Relaxed structures from a DFT study of CCC(C)O adsorbed on Mo(110)

They can include metastable forms and reference structures, such as a clean host or a free molecule. Learned potentials proposed many of the starting structures, and made any amorphous part.

A slab (C4Mo64O), relaxed in rev-vdW-DF2 with the first 32 atoms held:
69
Lattice="10.9074 0 0 -3.6358 10.2836 0 0 0 22.5" pbc="T T F"
Mo 0 0 6
Mo 2.727 0 6
Mo 5.454 0 6
Mo 8.181 0 6
Mo -0.909 2.571 6
Mo 1.818 2.571 6
Mo 4.545 2.571 6
Mo 7.272 2.571 6
Mo -1.818 5.142 6
Mo 0.909 5.142 6
Mo 3.636 5.142 6
Mo 6.363 5.142 6
Mo -2.727 7.713 6
Mo 0 7.713 6
Mo 2.727 7.713 6
Mo 5.454 7.713 6
Mo 0.909 1.285 8.226
Mo 3.636 1.285 8.226
Mo 6.363 1.285 8.226
Mo 9.089 1.285 8.226
Mo 0 3.856 8.226
Mo 2.727 3.856 8.226
Mo 5.454 3.856 8.226
Mo 8.181 3.856 8.226
Mo -0.909 6.427 8.226
Mo 1.818 6.427 8.226
Mo 4.545 6.427 8.226
Mo 7.272 6.427 8.226
Mo -1.818 8.998 8.226
Mo 0.909 8.998 8.226
Mo 3.636 8.998 8.226
Mo 6.363 8.998 8.226
Mo 4.537 2.531 10.427
Mo 1.818 2.566 10.441
Mo 0.919 5.142 10.438
Mo -1.814 5.169 10.449
Mo 8.171 0.003 10.485
Mo 10.904 -0.001 10.462
Mo -0.903 2.571 10.465
Mo 7.274 2.557 10.491
Mo 3.636 5.145 10.455
Mo 6.38 5.141 10.503
Mo -2.726 7.722 10.458
Mo 0.005 7.719 10.472
Mo 2.731 7.717 10.457
Mo 5.462 7.711 10.481
Mo -0.921 10.273 10.463
Mo 1.804 10.269 10.453
Mo 0.924 1.272 12.611
Mo 3.606 1.283 12.573
Mo 5.341 3.826 12.599
Mo 0.071 3.854 12.585
Mo 2.693 3.859 12.585
Mo 1.83 6.421 12.609
Mo -0.867 6.457 12.554
Mo -1.838 8.988 12.599
Mo 0.943 9.031 12.591
Mo 3.639 9.01 12.611
Mo 6.37 8.958 12.62
Mo 6.358 1.308 12.703
Mo 9.152 1.26 12.723
Mo 8.405 3.913 12.695
Mo 4.466 6.461 12.712
Mo 7.221 6.457 12.751
C 7.859 2.219 13.982
C 5.671 5.391 14.002
C 6.765 3.076 14.143
C 6.732 4.533 14.404
O 7.99 5.142 14.386

A slab (C4Mo64O), relaxed in rev-vdW-DF2 with the first 32 atoms held:
69
Lattice="10.9074 0 0 -3.6358 10.2836 0 0 0 22.5" pbc="T T F"
Mo 0 0 6
Mo 2.727 0 6
Mo 5.454 0 6
Mo 8.181 0 6
Mo -0.909 2.571 6
Mo 1.818 2.571 6
Mo 4.545 2.571 6
Mo 7.272 2.571 6
Mo -1.818 5.142 6
Mo 0.909 5.142 6
Mo 3.636 5.142 6
Mo 6.363 5.142 6
Mo -2.727 7.713 6
Mo 0 7.713 6
Mo 2.727 7.713 6
Mo 5.454 7.713 6
Mo 0.909 1.285 8.226
Mo 3.636 1.285 8.226
Mo 6.363 1.285 8.226
Mo 9.089 1.285 8.226
Mo 0 3.856 8.226
Mo 2.727 3.856 8.226
Mo 5.454 3.856 8.226
Mo 8.181 3.856 8.226
Mo -0.909 6.427 8.226
Mo 1.818 6.427 8.226
Mo 4.545 6.427 8.226
Mo 7.272 6.427 8.226
Mo -1.818 8.998 8.226
Mo 0.909 8.998 8.226
Mo 3.636 8.998 8.226
Mo 6.363 8.998 8.226
Mo 1.825 2.542 10.435
Mo 0.88 5.098 10.428
Mo 9.057 5.127 10.42
Mo 5.46 0.007 10.466
Mo 8.185 0.019 10.465
Mo 4.532 2.576 10.484
Mo 7.26 2.576 10.468
Mo 9.993 2.557 10.471
Mo 3.633 5.131 10.479
Mo 6.35 5.149 10.458
Mo -2.718 7.704 10.456
Mo -0.001 7.713 10.46
Mo 2.749 7.74 10.479
Mo 5.46 7.724 10.457
Mo -3.625 10.28 10.471
Mo -0.892 10.276 10.474
Mo 1.791 6.412 12.509
Mo 0.957 1.31 12.611
Mo 3.649 1.309 12.62
Mo 6.373 1.265 12.621
Mo 9.082 1.285 12.592
Mo 0.016 3.829 12.555
Mo 5.497 3.865 12.622
Mo 8.175 3.883 12.588
Mo 7.29 6.451 12.622
Mo -1.827 9.038 12.62
Mo 6.406 9.023 12.575
Mo 2.752 3.917 12.748
Mo -0.95 6.45 12.68
Mo 4.701 6.453 12.707
Mo 3.61 9.027 12.699
Mo 0.906 9.051 12.73
C 3.083 5.518 14.013
C 0.37 7.197 14.011
C 1.636 7.622 14.334
C 2.893 6.889 14.431
O 4.046 7.665 14.358

A slab (C4Mo64O), relaxed in rev-vdW-DF2 with the first 32 atoms held:
69
Lattice="10.9074 0 0 -3.6358 10.2836 0 0 0 22.5" pbc="T T F"
Mo 0 0 6
Mo 2.727 0 6
Mo 5.454 0 6
Mo 8.181 0 6
Mo -0.909 2.571 6
Mo 1.818 2.571 6
Mo 4.545 2.571 6
Mo 7.272 2.571 6
Mo -1.818 5.142 6
Mo 0.909 5.142 6
Mo 3.636 5.142 6
Mo 6.363 5.142 6
Mo -2.727 7.713 6
Mo 0 7.713 6
Mo 2.727 7.713 6
Mo 5.454 7.713 6
Mo 0.909 1.285 8.226
Mo 3.636 1.285 8.226
Mo 6.363 1.285 8.226
Mo 9.089 1.285 8.226
Mo 0 3.856 8.226
Mo 2.727 3.856 8.226
Mo 5.454 3.856 8.226
Mo 8.181 3.856 8.226
Mo -0.909 6.427 8.226
Mo 1.818 6.427 8.226
Mo 4.545 6.427 8.226
Mo 7.272 6.427 8.226
Mo -1.818 8.998 8.226
Mo 0.909 8.998 8.226
Mo 3.636 8.998 8.226
Mo 6.363 8.998 8.226
Mo 5.472 0.017 10.443
Mo 9.082 5.115 10.442
Mo 2.741 7.756 10.429
Mo 8.193 0.008 10.467
Mo 1.811 2.57 10.486
Mo 4.54 2.571 10.473
Mo 7.266 2.571 10.468
Mo 9.987 2.559 10.453
Mo 0.909 5.127 10.467
Mo 3.637 5.139 10.476
Mo 6.36 5.139 10.453
Mo 0.01 7.717 10.48
Mo 5.457 7.713 10.456
Mo 8.176 7.714 10.46
Mo -3.629 10.281 10.466
Mo -0.895 10.277 10.485
Mo 0.924 1.278 12.61
Mo 3.631 1.26 12.609
Mo 6.357 1.251 12.597
Mo 9.11 1.307 12.592
Mo 5.465 3.841 12.611
Mo 8.153 3.856 12.588
Mo -0.979 6.404 12.595
Mo 1.929 6.422 12.573
Mo 4.58 6.422 12.604
Mo 7.23 6.426 12.593
Mo 3.614 8.985 12.582
Mo 6.377 8.996 12.605
Mo -0.005 3.861 12.671
Mo -1.863 9.014 12.719
Mo 0.896 8.972 12.702
Mo 2.789 3.807 12.752
C 1.491 4.8 13.976
C -0.452 7.98 13.954
C 0.468 5.739 14.09
C -0.079 6.912 14.941
O -0.259 6.891 16.143

A slab (C4Mo64O), relaxed in rev-vdW-DF2 with the first 32 atoms held:
69
Lattice="10.9074 0 0 -3.6358 10.2836 0 0 0 22.5" pbc="T T F"
Mo 0 0 6
Mo 2.727 0 6
Mo 5.454 0 6
Mo 8.181 0 6
Mo -0.909 2.571 6
Mo 1.818 2.571 6
Mo 4.545 2.571 6
Mo 7.272 2.571 6
Mo -1.818 5.142 6
Mo 0.909 5.142 6
Mo 3.636 5.142 6
Mo 6.363 5.142 6
Mo -2.727 7.713 6
Mo 0 7.713 6
Mo 2.727 7.713 6
Mo 5.454 7.713 6
Mo 0.909 1.285 8.226
Mo 3.636 1.285 8.226
Mo 6.363 1.285 8.226
Mo 9.089 1.285 8.226
Mo 0 3.856 8.226
Mo 2.727 3.856 8.226
Mo 5.454 3.856 8.226
Mo 8.181 3.856 8.226
Mo -0.909 6.427 8.226
Mo 1.818 6.427 8.226
Mo 4.545 6.427 8.226
Mo 7.272 6.427 8.226
Mo -1.818 8.998 8.226
Mo 0.909 8.998 8.226
Mo 3.636 8.998 8.226
Mo 6.363 8.998 8.226
Mo 10.897 0.005 10.439
Mo 7.253 2.535 10.435
Mo 1.817 2.572 10.442
Mo 3.654 5.144 10.448
Mo 9.052 5.117 10.414
Mo 5.448 0.009 10.465
Mo 4.545 2.571 10.473
Mo 9.986 2.573 10.47
Mo 0.931 5.13 10.455
Mo 6.369 5.126 10.474
Mo 0.015 7.739 10.458
Mo 2.724 7.728 10.492
Mo 5.463 7.709 10.475
Mo 8.175 7.709 10.495
Mo -0.904 10.281 10.485
Mo 4.537 10.282 10.46
Mo -0.798 6.324 12.512
Mo 0.91 1.296 12.601
Mo 3.667 1.335 12.574
Mo 6.367 1.281 12.601
Mo 9.081 1.318 12.606
Mo 0.064 3.794 12.611
Mo 2.712 3.876 12.624
Mo 5.476 3.897 12.6
Mo 4.612 6.443 12.632
Mo 3.587 9.001 12.605
Mo 6.342 9.058 12.61
Mo 8.207 3.906 12.683
Mo 1.939 6.342 12.704
Mo -1.937 9.13 12.683
Mo 7.266 6.562 12.756
Mo 0.879 8.937 12.769
C 8.741 5.382 14
C 0.543 7.099 13.987
C -1.955 6.697 14.345
C -0.751 7.521 14.435
O -0.858 8.902 14.431

A slab (C4Mo64O), relaxed in rev-vdW-DF2 with the first 32 atoms held:
69
Lattice="10.9074 0 0 -3.6358 10.2836 0 0 0 22.5" pbc="T T F"
Mo 0 0 6
Mo 2.727 0 6
Mo 5.454 0 6
Mo 8.181 0 6
Mo -0.909 2.571 6
Mo 1.818 2.571 6
Mo 4.545 2.571 6
Mo 7.272 2.571 6
Mo -1.818 5.142 6
Mo 0.909 5.142 6
Mo 3.636 5.142 6
Mo 6.363 5.142 6
Mo -2.727 7.713 6
Mo 0 7.713 6
Mo 2.727 7.713 6
Mo 5.454 7.713 6
Mo 0.909 1.285 8.226
Mo 3.636 1.285 8.226
Mo 6.363 1.285 8.226
Mo 9.089 1.285 8.226
Mo 0 3.856 8.226
Mo 2.727 3.856 8.226
Mo 5.454 3.856 8.226
Mo 8.181 3.856 8.226
Mo -0.909 6.427 8.226
Mo 1.818 6.427 8.226
Mo 4.545 6.427 8.226
Mo 7.272 6.427 8.226
Mo -1.818 8.998 8.226
Mo 0.909 8.998 8.226
Mo 3.636 8.998 8.226
Mo 6.363 8.998 8.226
Mo 5.467 0.022 10.442
Mo -0.044 7.682 10.43
Mo 5.46 7.713 10.449
Mo 8.173 7.683 10.447
Mo 0.007 0.003 10.464
Mo 8.185 0.013 10.474
Mo -0.902 2.569 10.466
Mo 1.822 2.561 10.476
Mo 4.558 2.585 10.451
Mo 7.271 2.588 10.468
Mo 0.893 5.141 10.481
Mo 3.634 5.142 10.45
Mo 6.363 5.14 10.463
Mo 9.082 5.112 10.451
Mo 2.741 7.704 10.462
Mo -0.889 10.28 10.492
Mo 9.123 1.277 12.6
Mo 2.746 3.847 12.613
Mo 0.003 3.902 12.613
Mo 5.456 3.864 12.592
Mo 8.199 3.861 12.6
Mo 1.897 6.359 12.601
Mo 4.549 6.428 12.62
Mo 7.296 6.44 12.575
Mo 1.01 8.893 12.556
Mo 6.36 9.009 12.622
Mo 0.872 1.332 12.653
Mo 6.33 1.27 12.673
Mo 3.622 1.377 12.73
Mo -0.844 6.556 12.749
Mo 3.738 8.936 12.721
Mo -1.96 9.029 12.65
C -0.44 8.243 13.994
C 2.363 9.815 13.963
O 2.34 0.246 14.136
C 4.726 0.076 14.212
C -0.178 9.617 14.341
